Relaxed structures: Cmcm TiSi2(010) on P63mc AlN(10-10)

6 cells of TiSi2(010) on 5 of AlN(10-10), with [10-1] along [0001]; the film is strained by +3.3% and −0.9% in the plane and −0.5% along its normal. The learned potential PET-MAD placed the film on the substrate, for up to three pairs of terminations. DFT then relaxed up to 6 Å on each side of the interface, with the rest of the substrate held and the rest of the film rigid, and the same atoms of each slab alone.

The interface (70 Al, 70 N, 48 Si and 24 Ti atoms), relaxed in r2SCAN+rVV10:
212
Lattice="0 4.9718 0 -15.5079 0 0 0 0 44.8" pbc="T T F"
N -12.408 3.088 7.041
N -9.306 3.088 7.041
N -6.205 3.088 7.041
N -3.103 3.088 7.041
N -0.002 3.088 7.041
Al -12.409 4.838 7.237
Al -9.308 4.838 7.237
Al -6.206 4.838 7.237
Al -3.104 4.838 7.237
Al -0.003 4.838 7.237
Al -13.958 2.504 7.808
Al -10.856 2.504 7.808
Al -7.755 2.504 7.808
Al -4.653 2.504 7.808
Al -1.552 2.504 7.808
N -13.96 0.605 7.871
N -10.858 0.605 7.871
N -7.757 0.605 7.871
N -4.655 0.605 7.871
N -1.553 0.605 7.871
N -13.958 3.065 9.681
N -10.857 3.065 9.681
N -7.755 3.065 9.681
N -4.654 3.065 9.681
N -1.552 3.065 9.681
Al -13.958 4.949 9.717
Al -10.857 4.949 9.717
Al -7.755 4.949 9.717
Al -4.654 4.949 9.717
Al -1.552 4.949 9.717
N -12.408 0.586 10.567
N -9.306 0.586 10.567
N -6.205 0.586 10.567
N -3.103 0.586 10.567
N -0.002 0.586 10.567
Al -12.407 2.49 10.563
Al -9.306 2.49 10.563
Al -6.204 2.49 10.563
Al -3.103 2.49 10.563
Al -0.001 2.49 10.563
N -12.406 3.066 12.362
N -9.305 3.066 12.362
N -6.203 3.066 12.362
N -3.102 3.066 12.362
N 0 3.066 12.362
Al -12.406 4.963 12.362
Al -9.305 4.963 12.362
Al -6.203 4.963 12.362
Al -3.102 4.963 12.362
Al 0 4.963 12.362
N -13.957 0.58 13.257
N -10.855 0.58 13.257
N -7.754 0.58 13.257
N -4.652 0.58 13.257
N -1.551 0.58 13.257
Al -13.957 2.478 13.257
Al -10.855 2.478 13.257
Al -7.754 2.478 13.257
Al -4.652 2.478 13.257
Al -1.551 2.478 13.257
N -13.957 3.066 15.048
N -10.855 3.066 15.048
N -7.754 3.066 15.048
N -4.652 3.066 15.048
N -1.551 3.066 15.048
Al -13.957 4.963 15.048
Al -10.855 4.963 15.048
Al -7.754 4.963 15.048
Al -4.652 4.963 15.048
Al -1.551 4.963 15.048
N -12.406 0.58 15.943
N -9.305 0.58 15.943
N -6.203 0.58 15.943
N -3.102 0.58 15.943
N 0 0.58 15.943
Al -12.406 2.478 15.943
Al -9.305 2.478 15.943
Al -6.203 2.478 15.943
Al -3.102 2.478 15.943
Al 0 2.478 15.943
N -12.406 3.066 17.734
N -9.305 3.066 17.734
N -6.203 3.066 17.734
N -3.102 3.066 17.734
N 0 3.066 17.734
Al -12.406 4.963 17.734
Al -9.305 4.963 17.734
Al -6.203 4.963 17.734
Al -3.102 4.963 17.734
Al 0 4.963 17.734
N -13.957 0.58 18.629
N -10.855 0.58 18.629
N -7.754 0.58 18.629
N -4.652 0.58 18.629
N -1.551 0.58 18.629
Al -13.957 2.478 18.629
Al -10.855 2.478 18.629
Al -7.754 2.478 18.629
Al -4.652 2.478 18.629
Al -1.551 2.478 18.629
N -13.957 3.067 20.417
N -10.851 3.069 20.411
N -7.747 3.069 20.427
N -4.659 3.069 20.427
N -1.554 3.068 20.411
Al -13.957 4.965 20.421
Al -10.857 4.964 20.413
Al -7.751 4.97 20.439
Al -4.655 4.97 20.439
Al -1.548 4.963 20.413
N -12.4 0.583 21.297
N -9.312 0.585 21.313
N -3.093 0.584 21.313
N -0.005 0.583 21.297
Al -12.403 2.475 21.304
Al -9.307 2.479 21.308
Al -6.202 2.486 21.338
Al -3.099 2.478 21.308
Al -0.003 2.475 21.304
N -6.203 0.587 21.37
N -12.388 3.088 23.084
N -9.322 3.088 23.093
N -6.202 3.093 23.143
N -3.083 3.088 23.093
N -0.017 3.087 23.084
Al -12.381 4.968 23.098
Al -9.382 4.969 23.109
Al -3.023 4.968 23.109
Al -0.024 4.967 23.097
Al -6.202 0.015 23.188
N -13.957 0.632 23.861
N -10.9 0.602 24.017
N -7.825 0.624 23.991
N -4.579 0.624 23.992
N -1.505 0.601 24.017
Al -10.855 2.446 23.977
Al -1.55 2.445 23.977
Al -13.956 2.541 23.977
Al -7.783 2.531 24.034
Al -4.622 2.531 24.034
Si -13.956 0.495 25.647
Si -8.47 0.501 25.727
Si -3.934 0.495 25.727
Si -6.201 3.057 26.259
Ti -11.157 0.551 26.359
Ti -1.248 0.556 26.357
Si -11.35 3.042 26.427
Si -1.052 3.046 26.426
Ti -13.956 3.031 26.677
Ti -8.691 3.024 26.687
Ti -3.711 3.017 26.688
Ti -6.201 0.548 26.861
Si -12.643 1.784 28.546
Si -15.266 1.782 28.551
Si -10.065 1.779 28.562
Si -2.338 1.782 28.565
Si -15.259 4.304 28.562
Si -12.654 4.305 28.565
Si -10.059 4.306 28.57
Si -2.344 4.309 28.569
Si -7.493 1.793 28.678
Si -4.905 1.793 28.678
Si -7.497 4.281 28.683
Si -4.909 4.282 28.684
Ti -13.956 0.552 30.603
Ti -11.368 3.039 30.552
Ti -1.037 3.045 30.553
Ti -8.8 0.549 30.654
Ti -3.603 0.554 30.654
Ti -6.202 3.039 30.666
Si -11.372 0.553 31.189
Si -6.202 0.553 31.189
Si -1.033 0.553 31.189
Si -13.956 3.039 31.189
Si -8.787 3.039 31.189
Si -3.618 3.039 31.189
Si -15.247 1.794 32.765
Si -10.078 1.794 32.765
Si -4.909 1.794 32.765
Si -12.662 4.28 32.765
Si -7.493 4.28 32.765
Si -2.324 4.28 32.765
Ti -12.662 1.794 33.324
Ti -7.492 1.794 33.324
Ti -2.323 1.794 33.324
Ti -15.246 4.28 33.324
Ti -10.077 4.28 33.324
Ti -4.908 4.28 33.324
Si -13.954 0.556 35.319
Si -11.37 0.554 35.335
Si -8.785 0.556 35.319
Si -6.2 0.554 35.335
Si -3.615 0.556 35.319
Si -1.031 0.554 35.335
Si -13.954 3.04 35.335
Si -11.369 3.042 35.319
Si -8.785 3.04 35.335
Si -6.2 3.042 35.319
Si -3.616 3.04 35.335
Si -1.031 3.042 35.319
Ti -15.251 1.794 37.288
Ti -10.081 1.794 37.288
Ti -4.912 1.794 37.288
Ti -12.666 4.279 37.288
Ti -7.497 4.279 37.288
Ti -2.327 4.279 37.288
Si -12.665 1.793 37.852
Si -7.495 1.793 37.852
Si -2.326 1.793 37.852
Si -15.249 4.279 37.852
Si -10.08 4.279 37.852
Si -4.911 4.279 37.852

The strained slab of Cmcm TiSi2(010) alone (48 Si and 24 Ti atoms), relaxed in r2SCAN+rVV10:
72
Lattice="0 4.9718 0 -15.5079 0 0 0 0 25.6" pbc="T T F"
Si -13.953 0.574 7.024
Si -8.783 0.574 7.024
Si -3.614 0.574 7.024
Si -11.368 3.06 7.024
Si -6.199 3.06 7.024
Si -1.03 3.06 7.024
Ti -11.368 0.574 7.475
Ti -6.199 0.574 7.475
Ti -1.029 0.574 7.475
Ti -13.953 3.06 7.475
Ti -8.784 3.06 7.475
Ti -3.614 3.06 7.475
Si -15.245 1.817 9.444
Si -12.661 1.817 9.439
Si -10.076 1.817 9.444
Si -7.491 1.817 9.439
Si -4.907 1.817 9.444
Si -2.322 1.817 9.439
Si -15.245 4.303 9.439
Si -12.661 4.303 9.444
Si -10.076 4.303 9.439
Si -7.491 4.303 9.444
Si -4.907 4.303 9.439
Si -2.322 4.303 9.444
Ti -13.953 0.574 11.43
Ti -8.784 0.574 11.43
Ti -3.614 0.574 11.43
Ti -11.368 3.06 11.43
Ti -6.199 3.06 11.43
Ti -1.03 3.06 11.43
Si -11.369 0.575 12.016
Si -6.199 0.575 12.016
Si -1.03 0.575 12.016
Si -13.953 3.061 12.016
Si -8.784 3.061 12.016
Si -3.615 3.061 12.016
Si -15.244 1.816 13.591
Si -10.075 1.816 13.591
Si -4.905 1.816 13.591
Si -12.659 4.302 13.591
Si -7.49 4.302 13.591
Si -2.321 4.302 13.591
Ti -12.659 1.815 14.151
Ti -7.489 1.815 14.151
Ti -2.32 1.815 14.151
Ti -15.243 4.301 14.151
Ti -10.074 4.301 14.151
Ti -4.905 4.301 14.151
Si -13.951 0.577 16.145
Si -8.782 0.577 16.145
Si -3.612 0.577 16.145
Si -11.366 3.063 16.145
Si -6.197 3.063 16.145
Si -1.028 3.063 16.145
Si -11.366 0.576 16.162
Si -6.197 0.576 16.162
Si -1.028 0.576 16.162
Si -13.951 3.062 16.162
Si -8.782 3.062 16.162
Si -3.612 3.062 16.162
Ti -15.248 1.815 18.114
Ti -10.078 1.815 18.114
Ti -4.909 1.815 18.114
Ti -12.663 4.301 18.114
Ti -7.494 4.301 18.114
Ti -2.324 4.301 18.114
Si -12.662 1.814 18.679
Si -7.492 1.814 18.679
Si -2.323 1.814 18.679
Si -15.246 4.3 18.679
Si -10.077 4.3 18.679
Si -4.907 4.3 18.679

The interface (70 Al, 70 N, 48 Si and 24 Ti atoms), relaxed in r2SCAN+rVV10:
212
Lattice="0 4.9718 0 -15.5079 0 0 0 0 44.8" pbc="T T F"
N -12.408 3.088 7.216
N -9.306 3.088 7.216
N -6.205 3.088 7.216
N -3.103 3.088 7.216
N -0.002 3.088 7.216
Al -12.409 4.838 7.412
Al -9.308 4.838 7.412
Al -6.206 4.838 7.412
Al -3.104 4.838 7.412
Al -0.003 4.838 7.412
N -13.96 0.605 8.045
N -10.858 0.605 8.045
N -7.757 0.605 8.045
N -4.655 0.605 8.045
N -1.553 0.605 8.045
Al -13.958 2.504 7.982
Al -10.856 2.504 7.982
Al -7.755 2.504 7.982
Al -4.653 2.504 7.982
Al -1.552 2.504 7.982
N -13.958 3.065 9.855
N -10.857 3.065 9.855
N -7.755 3.065 9.855
N -4.654 3.065 9.855
N -1.552 3.065 9.855
Al -13.958 4.949 9.891
Al -10.857 4.949 9.891
Al -7.755 4.949 9.891
Al -4.654 4.949 9.891
Al -1.552 4.949 9.891
N -12.408 0.586 10.741
N -9.306 0.586 10.741
N -6.205 0.586 10.741
N -3.103 0.586 10.741
N -0.002 0.586 10.741
Al -12.407 2.49 10.737
Al -9.306 2.49 10.737
Al -6.204 2.49 10.737
Al -3.103 2.49 10.737
Al -0.001 2.49 10.737
N -12.406 3.066 12.536
N -9.305 3.066 12.536
N -6.203 3.066 12.536
N -3.102 3.066 12.536
N 0 3.066 12.536
Al -12.406 4.963 12.536
Al -9.305 4.963 12.536
Al -6.203 4.963 12.536
Al -3.102 4.963 12.536
Al 0 4.963 12.536
N -13.957 0.58 13.431
N -10.855 0.58 13.431
N -7.754 0.58 13.431
N -4.652 0.58 13.431
N -1.551 0.58 13.431
Al -13.957 2.478 13.431
Al -10.855 2.478 13.431
Al -7.754 2.478 13.431
Al -4.652 2.478 13.431
Al -1.551 2.478 13.431
N -13.957 3.066 15.222
N -10.855 3.066 15.222
N -7.754 3.066 15.222
N -4.652 3.066 15.222
N -1.551 3.066 15.222
Al -13.957 4.963 15.222
Al -10.855 4.963 15.222
Al -7.754 4.963 15.222
Al -4.652 4.963 15.222
Al -1.551 4.963 15.222
N -12.406 0.58 16.117
N -9.305 0.58 16.117
N -6.203 0.58 16.117
N -3.102 0.58 16.117
N 0 0.58 16.117
Al -12.406 2.478 16.117
Al -9.305 2.478 16.117
Al -6.203 2.478 16.117
Al -3.102 2.478 16.117
Al 0 2.478 16.117
N -12.406 3.066 17.908
N -9.305 3.066 17.908
N -6.203 3.066 17.908
N -3.102 3.066 17.908
N 0 3.066 17.908
Al -12.406 4.963 17.908
Al -9.305 4.963 17.908
Al -6.203 4.963 17.908
Al -3.102 4.963 17.908
Al 0 4.963 17.908
N -13.957 0.58 18.803
N -10.855 0.58 18.803
N -7.754 0.58 18.803
N -4.652 0.58 18.803
N -1.551 0.58 18.803
Al -13.957 2.478 18.803
Al -10.855 2.478 18.803
Al -7.754 2.478 18.803
Al -4.652 2.478 18.803
Al -1.551 2.478 18.803
Al -1.56 0 20.629
N -13.961 3.068 20.578
N -10.857 3.068 20.57
N -7.75 3.068 20.577
N -4.643 3.069 20.594
N -1.559 3.07 20.596
Al -13.957 4.962 20.594
Al -10.855 4.961 20.592
Al -7.755 4.963 20.596
Al -4.641 4.97 20.626
Al -12.408 2.473 21.448
Al -9.306 2.478 21.444
N -15.494 0.588 21.51
N -12.402 0.579 21.495
N -9.31 0.585 21.5
N -6.213 0.585 21.505
Al -6.198 2.481 21.477
Al -3.103 2.49 21.521
Al -0.003 2.485 21.477
N -3.102 0.585 21.59
N -15.494 3.086 23.245
N -12.398 3.071 23.206
N -9.318 3.086 23.198
N -6.216 3.077 23.243
N -3.104 3.088 23.302
Al -12.389 4.942 23.288
Al -15.458 4.964 23.306
Al -9.326 4.958 23.298
Al -6.242 4.954 23.299
Al -3.105 0.006 23.449
Al -13.941 2.505 24.133
Al -10.849 2.5 24.1
Al -7.785 2.509 24.113
N -13.895 0.592 24.23
N -10.862 0.59 24.213
N -7.803 0.596 24.213
Al -1.534 2.533 24.236
N -4.761 0.6 24.276
N -1.444 0.606 24.267
Al -4.668 2.529 24.254
Si -13.586 0.418 26.082
Si -11.032 0.37 26.055
Si -7.836 0.367 26.07
Si -0.919 0.392 26.083
Si -5.324 0.477 26.099
Si -8.203 2.934 26.437
Si -13.508 2.998 26.448
Si -10.821 2.955 26.436
Si -0.576 2.895 26.506
Si -5.611 3.041 26.503
Si -3.072 2.952 26.558
Si -3.101 0.479 26.859
Ti -12.178 1.709 28.237
Ti -9.519 4.313 28.192
Ti -6.953 1.745 28.342
Ti -14.746 4.246 28.32
Ti -4.413 4.169 28.542
Ti -1.786 1.768 28.554
Si -9.554 1.796 28.917
Si -12.15 4.22 28.917
Si -14.724 1.742 28.968
Si -4.382 1.699 29.026
Si -6.98 4.251 28.967
Si -1.812 4.253 29.031
Si -10.845 0.51 30.507
Si -13.423 2.989 30.527
Si -8.275 3.001 30.532
Si -5.697 0.504 30.623
Si -0.494 0.504 30.622
Si -3.099 2.986 30.625
Ti -13.432 0.504 31.131
Ti -8.262 0.504 31.131
Ti -3.093 0.504 31.131
Ti -10.847 2.99 31.131
Ti -5.678 2.99 31.131
Ti -0.508 2.99 31.131
Si -14.726 1.747 33.113
Si -12.14 1.749 33.107
Si -9.557 1.747 33.113
Si -6.971 1.749 33.107
Si -4.388 1.747 33.113
Si -1.802 1.749 33.107
Si -14.725 4.235 33.107
Si -12.142 4.233 33.113
Si -9.556 4.235 33.107
Si -6.973 4.233 33.113
Si -4.386 4.235 33.107
Si -1.803 4.233 33.113
Ti -10.85 0.503 35.064
Ti -5.681 0.503 35.064
Ti -0.512 0.503 35.064
Ti -13.435 2.989 35.064
Ti -8.266 2.989 35.064
Ti -3.096 2.989 35.064
Si -13.434 0.505 35.703
Si -8.264 0.505 35.703
Si -3.095 0.505 35.703
Si -10.849 2.991 35.703
Si -5.68 2.991 35.703
Si -0.51 2.991 35.703
Si -12.139 1.748 37.419
Si -6.97 1.748 37.419
Si -1.801 1.748 37.419
Si -14.724 4.234 37.419
Si -9.555 4.234 37.419
Si -4.385 4.234 37.419
Ti -14.725 1.747 37.592
Ti -9.556 1.747 37.592
Ti -4.386 1.747 37.592
Ti -12.14 4.233 37.592
Ti -6.971 4.233 37.592
Ti -1.802 4.233 37.592

The strained slab of Cmcm TiSi2(010) alone (48 Si and 24 Ti atoms), relaxed in r2SCAN+rVV10:
72
Lattice="0 4.9718 0 -15.5079 0 0 0 0 25.6" pbc="T T F"
Si -10.856 0.536 7.131
Si -5.687 0.536 7.131
Si -0.518 0.536 7.131
Si -13.441 3.022 7.131
Si -8.272 3.022 7.131
Si -3.102 3.022 7.131
Si -13.441 0.536 7.18
Si -8.272 0.536 7.18
Si -3.102 0.536 7.18
Si -10.856 3.022 7.18
Si -5.687 3.022 7.18
Si -0.518 3.022 7.18
Ti -12.149 1.779 9.234
Ti -6.98 1.779 9.234
Ti -1.811 1.779 9.234
Ti -14.734 4.265 9.234
Ti -9.565 4.265 9.234
Ti -4.396 4.265 9.234
Si -14.734 1.779 9.667
Si -9.565 1.779 9.667
Si -4.395 1.779 9.667
Si -12.149 4.265 9.667
Si -6.98 4.265 9.667
Si -1.811 4.265 9.667
Si -10.857 0.536 11.312
Si -5.688 0.536 11.312
Si -0.519 0.536 11.312
Si -13.442 3.022 11.312
Si -8.273 3.022 11.312
Si -3.103 3.022 11.312
Ti -13.442 0.536 11.922
Ti -8.272 0.536 11.922
Ti -3.103 0.536 11.922
Ti -10.857 3.022 11.922
Ti -5.688 3.022 11.922
Ti -0.518 3.022 11.922
Si -14.736 1.779 13.904
Si -12.15 1.781 13.898
Si -9.567 1.779 13.904
Si -6.981 1.781 13.898
Si -4.398 1.779 13.904
Si -1.812 1.781 13.898
Si -14.735 4.267 13.898
Si -12.152 4.265 13.904
Si -9.566 4.267 13.898
Si -6.982 4.265 13.904
Si -4.396 4.267 13.898
Si -1.813 4.265 13.904
Ti -10.86 0.534 15.855
Ti -5.691 0.534 15.855
Ti -0.521 0.534 15.855
Ti -13.445 3.02 15.855
Ti -8.275 3.02 15.855
Ti -3.106 3.02 15.855
Si -13.444 0.536 16.494
Si -8.274 0.536 16.494
Si -3.105 0.536 16.494
Si -10.859 3.022 16.494
Si -5.69 3.022 16.494
Si -0.52 3.022 16.494
Si -12.149 1.779 18.21
Si -6.98 1.779 18.21
Si -1.811 1.779 18.21
Si -14.734 4.265 18.21
Si -9.565 4.265 18.21
Si -4.395 4.265 18.21
Ti -14.735 1.779 18.383
Ti -9.566 1.779 18.383
Ti -4.396 1.779 18.383
Ti -12.15 4.265 18.383
Ti -6.981 4.265 18.383
Ti -1.812 4.265 18.383

The interface (70 Al, 70 N, 48 Si and 24 Ti atoms), relaxed in r2SCAN+rVV10:
212
Lattice="0 4.9718 0 -15.5079 0 0 0 0 44.8" pbc="T T F"
N -12.408 3.088 7.267
N -9.306 3.088 7.267
N -6.205 3.088 7.267
N -3.103 3.088 7.267
N -0.002 3.088 7.267
Al -12.409 4.838 7.463
Al -9.308 4.838 7.463
Al -6.206 4.838 7.463
Al -3.104 4.838 7.463
Al -0.003 4.838 7.463
Al -13.958 2.504 8.033
Al -10.856 2.504 8.033
Al -7.755 2.504 8.033
Al -4.653 2.504 8.033
Al -1.552 2.504 8.033
N -13.96 0.605 8.096
N -10.858 0.605 8.096
N -7.757 0.605 8.096
N -4.655 0.605 8.096
N -1.553 0.605 8.096
N -13.958 3.065 9.906
N -10.857 3.065 9.906
N -7.755 3.065 9.906
N -4.654 3.065 9.906
N -1.552 3.065 9.906
Al -13.958 4.949 9.942
Al -10.857 4.949 9.942
Al -7.755 4.949 9.942
Al -4.654 4.949 9.942
Al -1.552 4.949 9.942
N -12.408 0.586 10.793
N -9.306 0.586 10.793
N -6.205 0.586 10.793
N -3.103 0.586 10.793
N -0.002 0.586 10.793
Al -12.407 2.49 10.789
Al -9.306 2.49 10.789
Al -6.204 2.49 10.789
Al -3.103 2.49 10.789
Al -0.001 2.49 10.789
N -12.406 3.066 12.587
N -9.305 3.066 12.587
N -6.203 3.066 12.587
N -3.102 3.066 12.587
N 0 3.066 12.587
Al -12.406 4.963 12.587
Al -9.305 4.963 12.587
Al -6.203 4.963 12.587
Al -3.102 4.963 12.587
Al 0 4.963 12.587
N -13.957 0.58 13.483
N -10.855 0.58 13.483
N -7.754 0.58 13.483
N -4.652 0.58 13.483
N -1.551 0.58 13.483
Al -13.957 2.478 13.483
Al -10.855 2.478 13.483
Al -7.754 2.478 13.483
Al -4.652 2.478 13.483
Al -1.551 2.478 13.483
N -13.957 3.066 15.273
N -10.855 3.066 15.273
N -7.754 3.066 15.273
N -4.652 3.066 15.273
N -1.551 3.066 15.273
Al -13.957 4.963 15.273
Al -10.855 4.963 15.273
Al -7.754 4.963 15.273
Al -4.652 4.963 15.273
Al -1.551 4.963 15.273
N -12.406 0.58 16.169
N -9.305 0.58 16.169
N -6.203 0.58 16.169
N -3.102 0.58 16.169
N 0 0.58 16.169
Al -12.406 2.478 16.169
Al -9.305 2.478 16.169
Al -6.203 2.478 16.169
Al -3.102 2.478 16.169
Al 0 2.478 16.169
N -12.406 3.066 17.959
N -9.305 3.066 17.959
N -6.203 3.066 17.959
N -3.102 3.066 17.959
N 0 3.066 17.959
Al -12.406 4.963 17.959
Al -9.305 4.963 17.959
Al -6.203 4.963 17.959
Al -3.102 4.963 17.959
Al 0 4.963 17.959
N -13.957 0.58 18.855
N -10.855 0.58 18.855
N -7.754 0.58 18.855
N -4.652 0.58 18.855
N -1.551 0.58 18.855
Al -13.957 2.478 18.855
Al -10.855 2.478 18.855
Al -7.754 2.478 18.855
Al -4.652 2.478 18.855
Al -1.551 2.478 18.855
N -13.963 3.069 20.637
N -10.847 3.07 20.639
N -4.653 3.064 20.642
N -1.539 3.073 20.647
Al -13.965 4.965 20.647
Al -10.848 4.967 20.649
Al -7.762 0.001 20.662
Al -1.543 0.001 20.659
N -7.766 3.072 20.65
Al -4.652 4.963 20.654
N -12.408 0.572 21.506
N -6.208 0.576 21.545
N -3.094 0.581 21.545
Al -15.499 2.49 21.541
Al -12.405 2.458 21.498
Al -9.313 2.493 21.549
Al -6.209 2.468 21.522
Al -3.096 2.473 21.52
N -15.504 0.595 21.58
N -9.31 0.598 21.585
N -12.407 3.047 23.257
N -6.209 3.058 23.303
N -3.094 3.071 23.302
Al -12.412 4.918 23.291
Al -15.48 0.047 23.412
Al -9.336 0.059 23.421
N -15.477 3.117 23.355
N -9.333 3.127 23.375
Al -6.192 4.943 23.357
Al -3.105 4.958 23.356
N -13.885 0.548 24.241
N -4.648 0.486 24.212
N -10.945 0.584 24.23
Al -13.907 2.417 24.194
Al -10.906 2.444 24.195
Al -4.655 2.371 24.175
Al -7.762 2.532 24.176
Al -1.535 2.548 24.16
N -7.725 0.653 24.251
N -1.57 0.671 24.262
Ti -12.337 0.935 26.152
Ti -7.352 0.919 26.27
Ti -1.936 0.971 26.271
Ti -14.835 3.711 26.435
Ti -4.49 3.967 26.407
Ti -9.71 3.626 26.482
Si -12.285 3.439 26.585
Si -4.663 1.462 26.691
Si -7.094 3.438 26.732
Si -1.928 3.496 26.73
Si -14.928 1.225 26.873
Si -9.781 1.161 26.908
Si -11.115 4.817 28.347
Si -13.583 2.427 28.388
Si -8.422 2.364 28.44
Si -3.292 2.433 28.391
Si -0.712 4.839 28.412
Si -5.885 4.917 28.363
Ti -11.056 2.359 29.042
Ti -0.725 2.373 29.042
Ti -13.626 4.897 29.046
Ti -5.881 2.419 29.053
Ti -8.451 4.845 29.051
Ti -3.284 4.903 29.053
Si -14.916 1.147 31.024
Si -12.335 1.143 31.005
Si -9.747 1.141 31.02
Si -7.167 1.143 31.008
Si -1.997 1.148 31.012
Si -4.583 1.16 31.017
Si -14.918 3.631 31.008
Si -12.335 3.633 31.024
Si -9.755 3.626 31.008
Si -7.157 3.636 31.028
Si -4.574 3.648 31.007
Si -2.003 3.641 31.025
Ti -13.627 2.393 33.001
Ti -8.458 2.393 33.001
Ti -3.288 2.393 33.001
Ti -11.042 4.878 33.001
Ti -5.873 4.878 33.001
Ti -0.704 4.878 33.001
Si -11.041 2.392 33.599
Si -5.871 2.392 33.599
Si -0.702 2.392 33.599
Si -13.625 4.878 33.599
Si -8.456 4.878 33.599
Si -3.287 4.878 33.599
Si -12.333 1.147 35.216
Si -7.164 1.147 35.216
Si -1.995 1.147 35.216
Si -14.918 3.632 35.216
Si -9.749 3.632 35.216
Si -4.579 3.632 35.216
Ti -14.918 1.146 35.693
Ti -9.749 1.146 35.693
Ti -4.58 1.146 35.693
Ti -12.333 3.632 35.693
Ti -7.164 3.632 35.693
Ti -1.995 3.632 35.693
Si -13.622 2.389 37.696
Si -11.047 2.391 37.712
Si -8.453 2.389 37.696
Si -5.878 2.391 37.712
Si -3.284 2.389 37.696
Si -0.708 2.391 37.712
Si -13.632 4.877 37.712
Si -11.037 4.874 37.696
Si -8.462 4.877 37.712
Si -5.868 4.874 37.696
Si -3.293 4.877 37.712
Si -0.699 4.874 37.696

The strained slab of Cmcm TiSi2(010) alone (48 Si and 24 Ti atoms), relaxed in r2SCAN+rVV10:
72
Lattice="0 4.9718 0 -15.5079 0 0 0 0 25.6" pbc="T T F"
Si -12.323 3.666 6.949
Si -7.154 3.666 6.946
Si -1.985 3.667 6.943
Ti -12.328 1.18 7.125
Ti -7.158 1.18 7.125
Ti -1.989 1.181 7.124
Ti -14.908 3.669 7.099
Ti -9.738 3.67 7.099
Ti -4.569 3.669 7.099
Si -14.912 1.183 7.488
Si -9.743 1.184 7.487
Si -4.573 1.183 7.489
Si -13.547 2.5 8.988
Si -8.377 2.5 8.988
Si -3.208 2.501 8.987
Si -11.103 4.836 8.988
Si -5.934 4.835 8.988
Si -0.766 4.835 8.987
Ti -10.992 2.383 9.719
Ti -5.823 2.383 9.719
Ti -0.654 2.382 9.719
Ti -13.658 4.953 9.718
Ti -8.488 4.953 9.719
Ti -3.319 4.953 9.719
Si -14.91 1.182 11.699
Si -12.325 1.181 11.676
Si -9.74 1.182 11.699
Si -7.155 1.181 11.676
Si -4.571 1.182 11.699
Si -1.986 1.181 11.676
Si -14.909 3.667 11.671
Si -12.325 3.668 11.682
Si -9.74 3.667 11.671
Si -7.156 3.668 11.682
Si -4.571 3.667 11.671
Si -1.986 3.668 11.682
Ti -13.617 2.424 13.677
Ti -8.448 2.424 13.677
Ti -3.279 2.424 13.677
Ti -11.032 4.91 13.677
Ti -5.863 4.91 13.677
Ti -0.694 4.91 13.677
Si -11.031 2.424 14.275
Si -5.861 2.424 14.275
Si -0.692 2.424 14.275
Si -13.615 4.91 14.275
Si -8.446 4.91 14.275
Si -3.277 4.91 14.275
Si -12.323 1.178 15.892
Si -7.154 1.178 15.892
Si -1.985 1.178 15.892
Si -14.908 3.664 15.892
Si -9.739 3.664 15.892
Si -4.569 3.664 15.892
Ti -14.908 1.178 16.369
Ti -9.739 1.178 16.369
Ti -4.569 1.178 16.369
Ti -12.323 3.664 16.369
Ti -7.154 3.664 16.369
Ti -1.985 3.664 16.369
Si -13.612 2.42 18.372
Si -11.037 2.422 18.389
Si -8.443 2.42 18.372
Si -5.868 2.422 18.389
Si -3.273 2.42 18.372
Si -0.698 2.422 18.389
Si -13.622 4.908 18.389
Si -11.027 4.906 18.372
Si -8.452 4.908 18.389
Si -5.858 4.906 18.372
Si -3.283 4.908 18.389
Si -0.689 4.906 18.372
